Relaxed point defects in Na2PbC4O8 (C2/c)

Each is one defect in a periodic cell, named by the atoms that it adds and removes. Nearby atoms may have rearranged, and its site needn't be the most stable one. Unless it was free, the lattice is the bulk crystal's, which may come from another functional.

One Na vacancy (C24Na11O48Pb6, charge -1), relaxed in r2SCAN:
89
Lattice="-5.2204 8.3346 0.1451 -5.2204 -8.3346 0.1451 -4.6294 0 12.9345" pbc="T T T"
Na -3.467 -2.688 0.744
Na -3.455 2.87 0.739
O -5.603 -7.107 1.012
O -5.558 3.975 0.974
O -5.546 -1.642 1.071
O -3.147 -0.4 1.359
O -8.361 -3.197 1.546
O -8.368 2.46 1.541
C -5.564 -6.002 1.584
C -5.547 -0.507 1.617
C -5.532 5.088 1.553
C -4.163 0.181 1.823
O -6.591 -5.333 1.945
C -4.179 -5.334 1.858
O -6.555 5.77 1.869
O -6.576 0.113 1.999
C -9.368 -2.648 2.073
O -4.162 1.292 2.425
O -4.198 -4.243 2.511
O -9.349 -1.702 2.895
Pb -6.411 -3.416 3.342
Pb -6.417 2.06 3.335
Pb -6.295 7.666 3.366
O -3.331 -1.478 4.151
O -8.609 -4.307 4.304
O -8.596 1.295 4.348
O -6.178 -5.391 4.821
C -3.347 -2.573 4.784
O -6.182 0.159 4.84
O -6.16 5.702 4.8
C -8.586 -5.403 4.931
C -8.591 0.197 4.971
C -7.196 -6.06 5.167
C -7.212 -0.481 5.202
C -7.195 5.071 5.168
O -4.363 -3.13 5.274
O -4.371 2.348 5.268
O -9.601 -0.381 5.455
O -7.175 -7.19 5.717
O -7.193 3.957 5.746
O -7.201 -1.599 5.772
Na -4.062 0.083 5.89
Na -9.284 -2.69 5.993
Na -9.299 2.903 6.024
Na -5.782 -2.867 7.178
Na -5.784 2.648 7.19
Na -11.015 -0.119 7.36
O -7.884 -3.923 7.481
O -7.895 1.597 7.511
O -7.889 7.138 7.481
O -5.49 0.371 7.813
O -10.702 3.199 7.947
C -7.879 -5.051 8.039
O -10.7 -2.398 7.963
C -7.876 6.017 8.043
C -7.881 0.475 8.076
C -6.497 -0.203 8.299
C -6.491 5.351 8.288
O -8.904 -5.687 8.411
O -8.908 -0.168 8.447
C -11.716 2.601 8.403
O -8.902 5.361 8.392
O -6.487 -1.305 8.921
O -6.483 4.254 8.914
O -11.708 1.486 8.991
Pb -8.676 -7.655 9.948
Pb -8.683 -2.148 9.85
Pb -8.695 3.413 9.854
O -5.718 1.538 10.63
O -10.865 -1.294 10.732
O -10.919 4.198 10.785
O -8.507 5.38 11.224
O -8.515 -5.675 11.3
C -10.855 -0.164 11.307
O -8.441 -0.213 11.312
C -5.708 2.634 11.255
C -10.917 5.317 11.372
C -9.554 6.048 11.505
C -9.467 0.455 11.64
C -9.547 -5.03 11.65
O -6.705 -2.44 11.715
O -11.862 0.492 11.657
O -6.722 3.23 11.71
O -9.573 7.238 11.881
O -9.547 -3.899 12.197
O -9.453 1.565 12.225
Na -6.339 -0.106 12.374
Na -11.67 -2.784 12.525
Na -11.639 2.596 12.564

One Pb vacancy (C24Na12O48Pb5, charge +2), loosely relaxed in r2SCAN:
89
Lattice="-5.2204 8.3346 0.1451 -5.2204 -8.3346 0.1451 -4.6294 0 12.9345" pbc="T T T"
Na -3.556 -2.284 0.42
Na -3.713 2.937 0.558
Na -8.56 -0.267 0.745
O -5.684 -7.395 0.756
O -5.648 -1.335 0.834
O -5.81 3.843 0.987
O -8.633 -3.204 1.272
C -6.252 -6.576 1.375
O -3.189 -0.233 1.414
C -5.613 -0.296 1.516
C -5.78 4.967 1.544
O -8.732 2.709 1.645
C -4.39 5.675 1.673
C -4.22 0.318 1.88
O -6.65 0.362 1.879
O -6.795 -5.754 1.993
C -3.991 -4.66 1.966
O -6.807 5.582 1.978
O -4.461 -3.702 2.427
O -9.592 -1.536 2.414
O -4.224 1.378 2.576
Pb -6.428 2.121 3.386
Pb -6.384 7.475 3.379
O -8.417 -3.894 4.289
O -3.165 -1.529 4.344
O -8.594 1.36 4.254
O -5.927 -5.669 4.715
C -8.906 -4.797 4.835
O -6.157 0.322 4.848
O -5.955 5.582 4.775
C -8.578 0.297 4.943
C -8.37 5.682 5.085
O -4.181 2.628 5.243
C -6.98 4.979 5.226
C -6.495 -6.488 5.314
C -7.18 -0.331 5.252
O -9.6 -0.246 5.441
O -4.129 -3.199 5.479
O -6.949 3.866 5.804
O -7.088 -7.303 5.915
O -7.131 -1.374 5.93
Na -4.206 -0.231 5.969
Na -9.029 2.949 6.213
Na -9.192 -2.362 6.29
Na -5.757 -2.898 7.155
O -7.857 -3.945 7.41
Na -5.789 2.638 7.445
O -7.857 1.539 7.582
Na -10.985 -0.183 7.748
O -7.876 7.156 7.658
O -10.69 3.108 7.827
O -5.437 0.342 7.878
C -7.847 -5.052 8.008
O -10.702 -2.451 8.027
C -7.826 0.401 8.109
C -7.87 5.999 8.154
O -8.869 -5.694 8.381
O -8.844 -0.287 8.424
C -6.441 -0.234 8.379
C -11.689 2.613 8.411
O -8.897 5.322 8.445
C -6.491 5.324 8.388
O -6.47 4.244 9.039
O -6.418 -1.287 9.076
O -11.672 1.576 9.132
Pb -8.669 -7.659 9.842
Pb -8.7 -2.241 9.84
Pb -8.671 3.349 9.839
O -5.693 1.619 10.491
O -10.944 -1.318 10.646
O -10.885 4.206 10.646
O -8.458 5.286 11.246
O -8.523 -0.33 11.325
C -10.923 -0.247 11.313
C -5.675 2.627 11.251
C -10.866 5.291 11.291
O -8.495 -5.722 11.357
C -9.487 5.968 11.516
C -9.538 0.381 11.6
C -9.516 -5.053 11.686
O -6.653 -2.483 11.652
Na -6.339 -0.206 11.748
O -11.931 0.349 11.783
O -6.677 3.106 11.847
O -9.48 7.134 11.989
O -9.503 1.529 12.103
O -9.506 -3.934 12.262
Na -11.572 2.629 12.27
Na -11.608 -2.91 12.55

One Pb vacancy (C24Na12O48Pb5, charge -2), loosely relaxed in r2SCAN:
89
Lattice="-5.2204 8.3346 0.1451 -5.2204 -8.3346 0.1451 -4.6294 0 12.9345" pbc="T T T"
O -5.511 -1.518 0.819
Na -3.523 -2.728 0.853
Na -8.632 -0.014 0.921
Na -3.436 2.978 0.97
O -5.486 -7.307 1.15
O -5.595 3.927 1.158
O -3.122 -0.403 1.349
O -8.48 -3.028 1.364
C -5.455 -6.067 1.467
O -6.434 -5.298 1.501
C -5.511 -0.486 1.522
O -8.279 2.201 1.469
C -5.595 5.082 1.664
C -4.048 -5.472 1.791
C -4.139 0.17 1.822
O -6.538 0.117 1.944
C -9.445 -2.548 1.987
O -6.627 5.748 1.96
O -3.96 -4.416 2.445
O -4.13 1.255 2.467
O -9.439 -1.477 2.661
Pb -6.383 2.097 3.383
Pb -6.381 7.783 3.382
O -3.324 -1.474 4.102
O -8.802 -4.422 4.299
O -8.631 1.255 4.286
C -3.315 -2.546 4.776
O -6.224 0.118 4.811
O -6.135 5.739 4.788
C -8.623 0.171 4.933
C -8.713 -5.475 4.956
C -7.168 5.076 5.09
O -6.321 -5.308 5.213
C -7.25 -0.486 5.233
C -7.304 -6.069 5.274
O -4.483 2.202 5.284
O -4.278 -3.024 5.405
O -9.639 -0.404 5.408
O -7.278 -7.304 5.615
O -7.169 3.92 5.594
Na -4.131 -0.011 5.835
Na -9.331 2.978 5.795
Na -9.233 -2.735 5.901
O -7.248 -1.519 5.937
Na -5.872 -2.986 7.017
Na -5.826 2.645 7.122
Na -11.044 -0.082 7.283
O -7.937 1.599 7.435
O -7.951 -3.915 7.61
O -7.907 7.228 7.567
O -10.735 -2.366 7.912
O -5.518 0.423 7.853
C -7.918 0.497 8.037
C -7.919 -5.063 8.112
O -10.729 3.267 8.143
C -7.907 6.078 8.073
C -6.525 5.371 8.218
C -6.53 -0.158 8.322
O -8.935 -5.756 8.417
O -8.947 -0.138 8.419
C -11.743 2.621 8.511
O -8.935 5.449 8.456
O -6.529 4.228 8.763
O -6.516 -1.228 8.992
O -11.729 1.475 9.051
Pb -8.69 -7.706 9.842
Pb -8.695 -2.101 9.839
Pb -8.693 3.46 9.84
O -5.652 1.471 10.639
O -10.873 -1.223 10.689
O -10.864 4.232 10.916
C -5.641 2.622 11.168
O -8.453 5.44 11.248
O -8.449 -5.755 11.271
O -8.441 -0.141 11.272
C -10.858 -0.157 11.364
O -6.656 3.273 11.523
C -10.865 5.372 11.466
C -9.466 -5.06 11.57
C -9.482 6.075 11.623
C -9.47 0.497 11.652
O -6.655 -2.362 11.768
O -11.87 0.425 11.834
O -9.433 -3.91 12.068
O -9.481 7.225 12.129
O -9.451 1.599 12.252
Na -6.344 -0.082 12.408
Na -11.561 2.647 12.565
Na -11.494 -3.011 12.711

One Pb vacancy (C24Na12O48Pb5, charge -1, atomic moments summing to 0.8 μB), loosely relaxed in r2SCAN:
89
Lattice="-5.2204 8.3346 0.1451 -5.2204 -8.3346 0.1451 -4.6294 0 12.9345" pbc="T T T"
Na -3.524 -2.673 0.788
O -5.524 -1.497 0.827
Na -3.446 2.963 0.836
Na -8.618 -0.048 0.905
O -5.467 -7.288 1.127
O -5.616 3.901 1.12
O -8.494 -3.055 1.341
O -3.122 -0.375 1.342
C -5.492 -6.077 1.485
C -5.517 -0.463 1.524
O -8.284 2.208 1.501
O -6.449 -5.309 1.591
C -5.609 5.047 1.643
C -4.14 0.194 1.819
C -4.24 5.769 1.81
O -6.547 0.142 1.947
C -9.236 2.893 1.971
O -6.646 5.7 1.96
O -3.973 -4.393 2.472
O -4.142 1.281 2.462
O -9.459 -1.489 2.624
Pb -6.382 2.074 3.382
Pb -6.378 7.704 3.377
O -3.298 -1.486 4.138
O -8.782 -4.396 4.275
O -8.621 1.282 4.293
O -6.215 0.146 4.808
C -3.526 2.894 4.779
O -6.115 5.695 4.787
C -8.62 0.195 4.937
C -8.517 5.77 4.951
O -6.306 -5.315 5.13
C -7.15 5.043 5.111
C -7.243 -0.461 5.231
C -7.262 -6.079 5.26
O -4.472 2.209 5.259
O -4.262 -3.052 5.424
O -9.638 -0.372 5.417
O -7.293 -7.282 5.638
O -7.147 3.897 5.634
O -7.236 -1.497 5.927
Na -4.142 -0.047 5.85
Na -9.319 2.965 5.921
Na -9.235 -2.677 5.958
Na -5.844 -2.931 7.069
Na -5.817 2.652 7.171
Na -11.029 -0.099 7.322
O -7.925 1.601 7.458
O -7.929 -3.925 7.558
O -7.898 7.219 7.563
O -5.507 0.414 7.85
O -10.721 -2.381 7.929
C -7.908 0.493 8.049
C -7.9 -5.065 8.082
O -10.706 3.239 8.075
C -7.893 6.073 8.078
C -6.514 5.37 8.248
C -6.52 -0.166 8.322
O -8.922 -5.744 8.398
O -8.935 -0.148 8.423
C -11.724 2.622 8.481
O -8.926 5.445 8.452
O -6.511 4.241 8.82
O -6.504 -1.244 8.979
O -11.708 1.493 9.049
Pb -8.689 -7.698 9.842
Pb -8.695 -2.087 9.843
Pb -8.693 3.48 9.842
O -5.675 1.487 10.642
O -10.884 -1.242 10.705
O -10.881 4.243 10.863
C -5.663 2.622 11.2
O -8.462 5.437 11.248
O -8.467 -5.744 11.292
O -8.453 -0.151 11.271
C -10.868 -0.166 11.366
C -10.875 5.37 11.438
C -9.489 -5.062 11.601
C -9.48 0.492 11.641
O -6.683 3.243 11.597
C -9.494 6.069 11.615
O -6.668 -2.379 11.754
O -11.881 0.413 11.839
O -9.461 -3.919 12.117
O -9.489 7.216 12.13
O -9.462 1.601 12.23
Na -6.357 -0.1 12.372
Na -11.575 2.651 12.516
Na -11.546 -2.94 12.628

One C vacancy (C23Na12O48Pb6, charge +2), loosely relaxed in r2SCAN:
89
Lattice="-5.2204 8.3346 0.1451 -5.2204 -8.3346 0.1451 -4.6294 0 12.9345" pbc="T T T"
Na -3.526 -2.76 0.807
Na -3.445 2.906 0.828
O -5.566 3.933 0.898
O -5.577 -7.174 0.97
Na -8.712 0.068 0.957
O -5.589 -1.686 1.072
O -3.176 -0.465 1.339
O -8.389 -3.2 1.498
O -8.372 2.335 1.521
C -5.572 5.025 1.53
C -5.554 -6.068 1.564
C -5.571 -0.539 1.578
C -4.186 0.134 1.793
C -4.194 5.694 1.826
O -6.576 -5.398 1.901
C -4.166 -5.431 1.866
O -6.592 0.145 1.89
O -6.608 5.649 1.899
O -4.178 1.263 2.365
O -4.154 -4.366 2.543
O -9.424 -1.558 2.621
Pb -6.366 -3.472 3.405
Pb -6.377 2.061 3.37
Pb -6.411 7.615 3.379
O -3.367 -1.575 4.136
O -8.589 -4.317 4.316
O -8.548 1.263 4.368
O -6.155 0.088 4.802
C -8.587 -5.414 4.943
O -6.182 -5.413 4.901
O -6.17 5.686 4.868
C -8.556 0.145 4.962
C -8.579 5.691 4.952
C -7.212 -6.106 5.163
C -7.183 -0.552 5.172
C -7.194 5.042 5.245
O -4.375 -3.205 5.299
O -4.381 2.359 5.294
O -9.572 -0.421 5.441
O -7.207 -7.278 5.61
O -7.183 -1.678 5.729
Na -9.282 -2.703 5.93
Na -4.073 0.08 5.854
Na -9.278 2.881 5.901
O -7.177 3.952 5.874
Na -5.736 -2.827 7.162
Na -11.009 -0.075 7.225
Na -5.639 2.737 7.266
O -7.843 7.227 7.6
O -7.52 -4.027 7.857
O -5.535 0.455 7.853
O -10.696 -2.445 8.053
O -10.373 3.139 8.147
C -7.87 6.095 8.125
C -7.526 -5.218 8.188
O -7.746 1.947 8.335
O -8.514 -5.972 8.402
C -6.537 -0.114 8.355
C -7.88 0.68 8.403
C -6.52 5.372 8.377
O -8.95 0.041 8.527
O -11.533 2.383 8.465
O -8.933 5.478 8.463
O -6.553 -1.268 8.866
O -6.57 4.286 9.033
Pb -8.786 3.55 9.792
Pb -8.67 -2.158 9.86
Pb -8.837 -7.743 9.98
O -5.768 1.402 10.622
O -10.918 4.288 10.67
O -10.886 -1.309 10.852
C -5.807 2.541 11.16
O -8.494 5.352 11.249
O -8.619 -5.781 11.288
C -10.909 -0.136 11.305
O -8.497 -0.012 11.251
C -9.555 0.649 11.274
O -9.674 1.924 11.265
C -10.912 5.364 11.332
O -6.865 3.163 11.481
C -9.648 -5.112 11.608
O -6.708 -2.388 11.645
C -9.528 6.01 11.599
O -11.913 0.48 11.752
O -9.635 -3.977 12.134
O -9.495 7.139 12.137
Na -6.408 -0.161 12.443
Na -11.706 2.723 12.469
Na -11.631 -2.887 12.562

One C vacancy (C23Na12O48Pb6, charge -2), loosely relaxed in r2SCAN:
89
Lattice="-5.2204 8.3346 0.1451 -5.2204 -8.3346 0.1451 -4.6294 0 12.9345" pbc="T T T"
Na -3.444 -2.689 0.681
Na -3.506 2.865 0.708
Na -8.719 0.157 0.796
O -5.567 -1.649 1.021
O -5.577 -7.187 1.147
O -5.586 3.92 1.07
O -3.163 -0.453 1.382
O -8.392 2.403 1.51
O -8.368 -3.273 1.605
C -5.56 -0.516 1.558
C -5.556 5.055 1.612
C -5.563 -6.049 1.672
C -4.182 -5.347 1.835
C -4.173 0.141 1.829
O -6.595 0.147 1.864
C -9.379 -2.632 1.994
O -6.568 5.723 1.966
O -6.588 -5.416 2.064
O -4.177 -4.222 2.412
O -4.162 1.243 2.449
O -9.352 -1.498 2.545
Pb -6.355 2.067 3.339
Pb -6.362 -3.435 3.443
Pb -6.27 7.686 3.471
O -8.53 1.128 4.148
O -3.248 -1.451 4.265
O -8.554 -4.25 4.431
O -6.08 0.075 4.743
O -6.123 -5.366 4.816
C -8.496 0.049 4.812
O -6.083 5.663 4.785
C -8.493 5.714 4.892
C -8.526 -5.38 4.998
C -7.125 4.988 5.025
O -4.292 -3.228 5.148
C -7.105 -0.57 5.123
C -7.136 -6.049 5.153
O -9.498 -0.566 5.25
O -4.302 2.325 5.29
O -7.139 3.783 5.377
O -7.099 -7.223 5.588
O -7.087 -1.671 5.728
Na -3.973 0.066 5.948
Na -9.184 2.809 5.869
Na -9.226 -2.724 6.2
O -7.831 1.273 7.066
Na -5.893 2.574 7.057
Na -5.779 -3.29 7.477
O -7.914 -4.189 7.718
Na -10.955 0.972 7.738
O -7.657 7.587 7.744
O -5.482 0.248 7.78
C -7.866 0.322 7.878
O -9.974 3.086 7.857
O -10.655 -2.326 7.963
C -6.535 5.479 8.125
C -6.509 -0.334 8.223
C -7.787 6.396 8.158
C -8.189 -5.285 8.332
O -8.915 -0.167 8.4
O -6.726 4.259 8.362
O -9.423 -5.567 8.646
O -8.854 5.873 8.571
O -7.302 -6.157 8.689
O -6.527 -1.403 8.892
Pb -8.815 3.382 9.517
Pb -8.855 -7.617 9.797
Pb -8.726 -2.205 9.798
O -10.94 -1.31 10.768
O -5.762 1.502 10.764
O -10.908 4.371 10.756
O -8.513 -0.235 11.307
O -8.511 -5.745 11.425
C -10.922 -0.201 11.369
C -5.696 2.599 11.391
C -10.911 5.443 11.412
O -8.509 5.482 11.498
C -9.529 -5.051 11.683
O -6.731 -2.338 11.736
C -9.528 0.42 11.676
C -9.547 6.129 11.738
O -11.927 0.434 11.783
O -6.642 3.156 11.989
O -9.511 -3.87 12.13
O -9.514 1.496 12.322
O -9.607 7.276 12.273
Na -6.443 -0.07 12.378
Na -11.558 2.715 12.359
Na -11.64 -2.897 12.504

One C vacancy (C23Na12O48Pb6, charge +1, atomic moments summing to 0.8 μB), loosely relaxed in r2SCAN:
89
Lattice="-5.2204 8.3346 0.1451 -5.2204 -8.3346 0.1451 -4.6294 0 12.9345" pbc="T T T"
Na -3.473 -2.723 0.773
Na -3.474 2.853 0.801
Na -8.696 0.116 0.908
O -5.581 -7.164 1.007
O -5.57 -1.634 1.04
O -5.562 3.908 1.056
O -3.156 -0.45 1.4
O -8.372 -3.206 1.521
O -8.386 2.377 1.494
C -5.56 -6.056 1.599
C -5.554 -0.501 1.579
C -5.551 5.041 1.598
C -4.175 -5.393 1.848
C -4.168 0.147 1.854
O -6.579 0.178 1.885
O -6.579 5.694 1.946
O -6.585 -5.414 1.979
C -9.389 -2.613 1.968
O -4.162 -4.314 2.506
O -9.39 -1.491 2.549
O -4.154 1.246 2.476
Pb -6.359 -3.464 3.409
Pb -6.355 2.099 3.357
Pb -6.383 7.661 3.37
O -3.358 -1.507 4.187
O -8.568 1.22 4.224
O -8.554 -4.299 4.325
C -3.338 -2.607 4.805
O -6.14 0.159 4.822
O -6.149 5.731 4.833
C -8.552 -5.401 4.945
O -6.141 -5.401 4.893
C -8.552 0.142 4.883
C -7.172 -6.079 5.185
C -7.165 -0.495 5.177
C -7.17 5.06 5.169
O -4.343 -3.194 5.292
O -4.345 2.362 5.28
O -9.562 -0.441 5.357
O -7.165 -7.228 5.69
O -7.146 3.921 5.696
O -7.151 -1.598 5.778
Na -4.048 0.084 5.894
Na -9.2 2.832 5.851
Na -9.254 -2.705 5.989
Na -5.726 -2.774 7.214
Na -10.991 -0.213 7.184
Na -5.809 2.653 7.161
O -7.758 -3.97 7.539
O -7.959 1.603 7.472
O -7.857 7.176 7.582
O -10.677 -2.447 7.946
O -5.538 0.439 7.898
C -7.866 -5.089 8.026
O -10.716 3.18 8.024
C -7.949 0.5 8.071
C -7.847 6.035 8.105
C -6.559 -0.154 8.342
C -6.469 5.334 8.305
O -8.808 -5.811 8.367
O -11.781 2.502 8.41
O -8.979 -0.133 8.461
O -8.879 5.389 8.466
O -6.46 4.236 8.936
O -6.538 -1.247 8.977
Pb -8.71 -2.106 9.891
Pb -8.617 3.452 9.941
Pb -8.882 -7.784 9.985
O -5.759 1.481 10.678
O -10.932 -1.272 10.752
O -10.88 4.265 10.79
O -8.541 -5.763 11.278
C -10.924 -0.153 11.336
O -8.508 -0.2 11.344
C -5.721 2.594 11.282
O -8.479 5.431 11.319
C -10.896 5.369 11.402
C -9.533 0.485 11.639
C -9.527 6.082 11.595
C -9.549 -5.091 11.651
O -6.69 -2.402 11.742
O -11.943 0.489 11.71
O -6.726 3.208 11.726
O -9.538 7.271 12.022
O -9.516 -3.965 12.2
O -9.515 1.621 12.17
Na -6.436 -0.13 12.421
Na -11.588 -2.867 12.546
Na -11.625 2.701 12.505

One C vacancy (C23Na12O48Pb6, charge -1, atomic moments summing to 0.8 μB), loosely relaxed in r2SCAN:
89
Lattice="-5.2204 8.3346 0.1451 -5.2204 -8.3346 0.1451 -4.6294 0 12.9345" pbc="T T T"
Na -3.443 -2.68 0.715
Na -3.464 2.868 0.699
Na -8.695 0.123 0.829
O -5.56 -1.633 1.039
O -5.56 3.919 1.05
O -5.568 -7.174 1.079
O -3.151 -0.429 1.39
O -8.366 -3.226 1.542
O -8.38 2.39 1.517
C -5.555 -6.043 1.618
C -5.549 -0.502 1.581
C -5.546 5.047 1.606
C -4.172 -5.365 1.845
C -4.164 0.162 1.842
O -6.581 0.158 1.904
O -6.583 -5.39 1.971
C -9.379 -2.618 1.982
O -6.568 5.693 1.974
O -4.167 -4.264 2.466
O -4.159 1.265 2.459
O -9.364 -1.504 2.573
Pb -6.395 -3.434 3.406
Pb -6.352 2.081 3.378
Pb -6.321 7.661 3.457
O -3.324 -1.496 4.223
O -8.555 1.158 4.2
O -8.582 -4.253 4.379
O -6.163 -5.407 4.772
O -6.124 0.107 4.797
O -6.139 5.669 4.834
C -8.535 0.084 4.871
C -8.552 5.706 4.929
C -8.567 -5.374 4.963
C -7.188 -6.067 5.12
C -7.177 5.003 5.115
O -4.346 -3.224 5.228
C -7.146 -0.546 5.171
O -9.545 -0.502 5.337
O -4.35 2.357 5.279
O -7.186 3.824 5.55
O -7.171 -7.237 5.569
O -7.126 -1.646 5.776
Na -9.256 2.777 5.831
Na -4.042 0.075 5.924
Na -9.249 -2.714 6.182
Na -5.859 2.626 7.142
Na -5.759 -3.171 7.285
O -7.866 1.435 7.267
O -7.816 -4.14 7.622
Na -11.033 0.563 7.598
O -7.763 7.417 7.641
O -5.493 0.321 7.835
O -10.191 2.965 7.872
O -10.678 -2.342 8.015
C -7.881 0.403 7.977
C -7.837 6.247 8.103
C -8.018 -5.252 8.22
C -6.522 5.431 8.24
C -6.513 -0.268 8.282
O -8.924 -0.159 8.434
O -8.902 5.656 8.445
O -7.078 -6.084 8.541
O -9.233 -5.596 8.56
O -6.628 4.25 8.672
O -6.519 -1.35 8.93
Pb -8.85 3.466 9.683
Pb -8.795 -7.562 9.773
Pb -8.7 -2.187 9.818
O -5.69 1.504 10.693
O -10.905 -1.29 10.774
O -10.908 4.333 10.752
O -8.477 -0.22 11.318
C -5.672 2.61 11.313
O -8.489 5.451 11.327
O -8.479 -5.706 11.38
C -10.884 -0.184 11.383
C -10.893 5.418 11.401
C -9.511 -5.041 11.674
C -9.491 0.452 11.66
C -9.515 6.098 11.658
O -6.692 -2.368 11.753
O -11.886 0.439 11.82
O -6.665 3.173 11.825
O -9.513 -3.891 12.187
O -9.474 1.563 12.245
O -9.532 7.224 12.226
Na -6.39 -0.086 12.369
Na -11.63 -2.872 12.476
Na -11.563 2.704 12.453

One O vacancy (C24Na12O47Pb6, charge +2), loosely relaxed in r2SCAN:
89
Lattice="-5.2204 8.3346 0.1451 -5.2204 -8.3346 0.1451 -4.6294 0 12.9345" pbc="T T T"
Na -3.409 -2.603 0.627
Na -3.425 2.842 0.714
Na -8.735 0.132 0.759
O -5.501 3.935 1
O -5.615 -7.133 1.073
O -5.528 -1.679 1.231
O -3.166 -0.346 1.429
O -8.3 -3.209 1.539
O -8.4 2.367 1.478
C -5.492 5.07 1.524
C -5.568 -6.01 1.622
C -5.553 -0.471 1.627
C -4.182 -5.33 1.754
O -6.615 0.176 1.826
O -6.53 5.735 1.837
C -4.188 0.232 1.882
C -9.328 -2.601 1.956
O -6.562 -5.358 2.073
O -4.133 -4.182 2.284
O -4.226 1.323 2.516
O -9.326 -1.508 2.584
Pb -6.208 -3.195 3.073
Pb -6.599 2.119 3.212
Pb -6.367 7.594 3.273
O -3.297 -1.596 4.104
O -8.71 -4.272 4.338
O -8.674 1.375 4.308
O -6.254 0.192 4.656
O -6.056 5.665 4.74
C -3.917 3.176 4.818
C -8.48 5.634 4.869
O -6.121 -5.852 5.049
C -8.647 0.296 4.974
O -4.272 -3.318 5.148
C -7.264 -0.412 5.136
C -7.068 5.019 5.149
C -6.739 -6.788 5.247
O -4.359 2.283 5.43
O -9.648 -0.229 5.53
O -7.219 -1.51 5.739
O -7.014 3.926 5.766
Na -4.273 -0.22 5.862
Na -9.289 -2.428 6.244
Na -9.073 2.976 6.284
O -7.93 -4.031 7.247
Na -5.83 -2.888 7.189
O -7.86 7.123 7.394
Na -5.844 2.691 7.499
Na -10.952 -0.165 7.641
O -7.874 1.617 7.636
O -5.478 0.346 7.781
O -10.722 3.2 7.932
C -7.902 -5.072 7.951
O -10.681 -2.404 8.047
C -7.872 6.015 7.995
C -7.851 0.47 8.149
C -6.516 -5.716 8.249
C -6.474 -0.228 8.304
O -8.906 5.345 8.281
O -8.914 -5.687 8.394
C -6.498 5.385 8.363
O -8.873 -0.178 8.516
O -6.459 -1.334 8.908
O -11.731 1.522 9.021
O -6.514 4.333 9.06
Pb -8.709 -7.646 9.86
Pb -8.67 -2.137 9.938
Pb -8.732 3.468 9.881
O -5.705 1.548 10.566
O -10.919 -1.244 10.742
O -10.933 4.335 10.723
C -5.698 2.62 11.237
O -8.506 5.444 11.25
O -8.507 -5.696 11.293
O -8.505 -0.219 11.397
C -10.913 -0.149 11.371
C -10.912 5.429 11.353
C -9.537 -5.043 11.633
C -9.533 6.098 11.596
O -6.695 -2.32 11.696
C -9.525 0.484 11.67
O -11.93 0.455 11.806
O -6.707 3.17 11.751
O -9.517 7.228 12.147
O -9.525 -3.913 12.187
O -9.503 1.62 12.201
Na -11.634 -2.867 12.349
Na -6.383 -0.034 12.305
Na -11.592 2.733 12.396

One O vacancy (C24Na12O47Pb6, charge -2, atomic moments summing to 1.2 μB), loosely relaxed in r2SCAN:
89
Lattice="-5.2204 8.3346 0.1451 -5.2204 -8.3346 0.1451 -4.6294 0 12.9345" pbc="T T T"
Na -3.505 -2.696 0.745
Na -3.48 2.917 0.724
O -5.586 -1.546 0.926
Na -8.682 0.096 0.902
O -5.571 -7.168 0.958
O -5.59 3.973 1.029
O -3.163 -0.435 1.385
O -8.392 2.382 1.44
O -8.424 -3.141 1.505
C -5.563 -6.064 1.557
C -5.567 -0.464 1.562
C -5.594 5.09 1.611
C -4.175 -5.399 1.811
C -4.174 0.178 1.824
O -6.594 -5.428 1.923
C -9.43 -2.568 1.998
O -6.58 0.178 1.959
O -6.626 5.719 1.974
O -4.144 1.286 2.428
O -4.164 -4.325 2.474
O -9.422 -1.473 2.627
Pb -6.252 2.162 3.506
Pb -6.469 7.703 3.548
Pb -6.393 -3.645 3.617
O -8.55 1.276 4.295
O -3.326 -1.49 4.38
O -8.5 -4.43 4.455
O -6.15 5.682 4.847
O -6.144 -5.619 4.892
O -6.161 0.134 4.85
C -8.569 0.183 4.92
C -8.476 -5.589 5.043
C -8.524 5.68 5.066
C -7.202 -0.508 5.177
C -7.187 5.008 5.204
C -7.201 -6.3 5.308
O -4.382 2.223 5.272
O -4.346 -3.248 5.351
O -9.594 -0.377 5.4
O -7.141 3.787 5.58
O -7.213 -1.636 5.729
Na -4.032 0.097 5.921
Na -9.288 -2.742 5.987
Na -9.278 2.845 5.996
Na -5.779 -2.856 7.214
Na -5.768 2.683 7.166
Na -11.046 0.009 7.261
O -7.891 1.633 7.492
O -7.892 -3.867 7.563
O -7.887 7.399 7.614
O -10.687 -2.253 7.912
O -5.509 0.403 7.85
O -10.682 3.233 7.937
C -7.857 -5.059 7.985
C -7.847 6.173 8.007
C -7.899 0.509 8.051
C -6.493 -5.713 8.202
C -6.541 5.492 8.16
O -8.891 -5.726 8.337
C -6.53 -0.179 8.303
O -8.942 -0.123 8.395
O -8.916 5.534 8.382
O -6.523 4.319 8.697
O -6.545 -1.288 8.905
O -11.689 1.525 8.999
Pb -8.636 -7.672 9.73
Pb -8.817 -2.127 9.732
Pb -8.66 3.582 9.686
O -5.683 1.513 10.597
O -10.933 -1.261 10.757
O -10.888 4.296 10.755
O -8.477 -5.675 11.232
C -5.673 2.611 11.218
O -8.492 -0.175 11.253
O -8.472 5.434 11.276
C -10.9 -0.164 11.385
C -10.89 5.386 11.395
C -9.508 -5.049 11.606
C -9.505 0.481 11.635
C -9.508 6.064 11.642
O -6.682 -2.384 11.738
O -6.684 3.199 11.689
O -11.905 0.433 11.853
O -9.514 -3.933 12.188
O -9.48 1.583 12.235
O -9.503 7.174 12.227
Na -6.392 -0.1 12.334
Na -11.613 -2.876 12.539
Na -11.592 2.699 12.494
